Relaxed crystal structures

BaCaZn (Cmcm), relaxed in r2SCAN+rVV10:
{"group": "Cmcm", "cell": {"a": 4.438, "b": 23.248, "c": 4.436}, "sites": [["Ba", "4c", 0, 0.1789, 0.25], ["Ca", "4c", 0, 0.4359, 0.25], ["Zn", "4c", 0, 0.0299, 0.25]]}

SrCaCu (Cmcm), relaxed in r2SCAN+rVV10:
{"group": "Cmcm", "cell": {"a": 4.209, "b": 22.343, "c": 4.243}, "sites": [["Sr", "4c", 0, 0.182, 0.25], ["Ca", "4c", 0, 0.4346, 0.25], ["Cu", "4c", 0, 0.0289, 0.25]]}

BaCaCu (Cmcm), relaxed in r2SCAN+rVV10:
{"group": "Cmcm", "cell": {"a": 4.218, "b": 23.838, "c": 4.28}, "sites": [["Ba", "4c", 0, 0.1768, 0.25], ["Ca", "4c", 0, 0.4395, 0.25], ["Cu", "4c", 0, 0.0266, 0.25]]}

CaLaPd (Cmcm), relaxed in r2SCAN+rVV10:
{"group": "Cmcm", "cell": {"a": 4.002, "b": 21.471, "c": 4.353}, "sites": [["Ca", "4c", 0, 0.1923, 0.25], ["La", "4c", 0, 0.4278, 0.25], ["Pd", "4c", 0, 0.0472, 0.25]]}

HfBeBi (Cmcm), relaxed in r2SCAN+rVV10:
{"group": "Cmcm", "cell": {"a": 3.788, "b": 19.014, "c": 3.464}, "sites": [["Hf", "4c", 0, 0.0685, 0.25], ["Be", "4c", 0, 0.4694, 0.25], ["Bi", "4c", 0, 0.3336, 0.25]]}

HfBeTl (Cmcm), relaxed in r2SCAN+rVV10:
{"group": "Cmcm", "cell": {"a": 3.9, "b": 15.239, "c": 3.628}, "sites": [["Hf", "4c", 0, 0.0801, 0.25], ["Be", "4c", 0, 0.4637, 0.25], ["Tl", "4c", 0, 0.2985, 0.25]]}

CaYCu (Cmcm), relaxed in r2SCAN+rVV10:
{"group": "Cmcm", "cell": {"a": 3.804, "b": 20.502, "c": 4.327}, "sites": [["Ca", "4c", 0, 0.187, 0.25], ["Y", "4c", 0, 0.4314, 0.25], ["Cu", "4c", 0, 0.0358, 0.25]]}
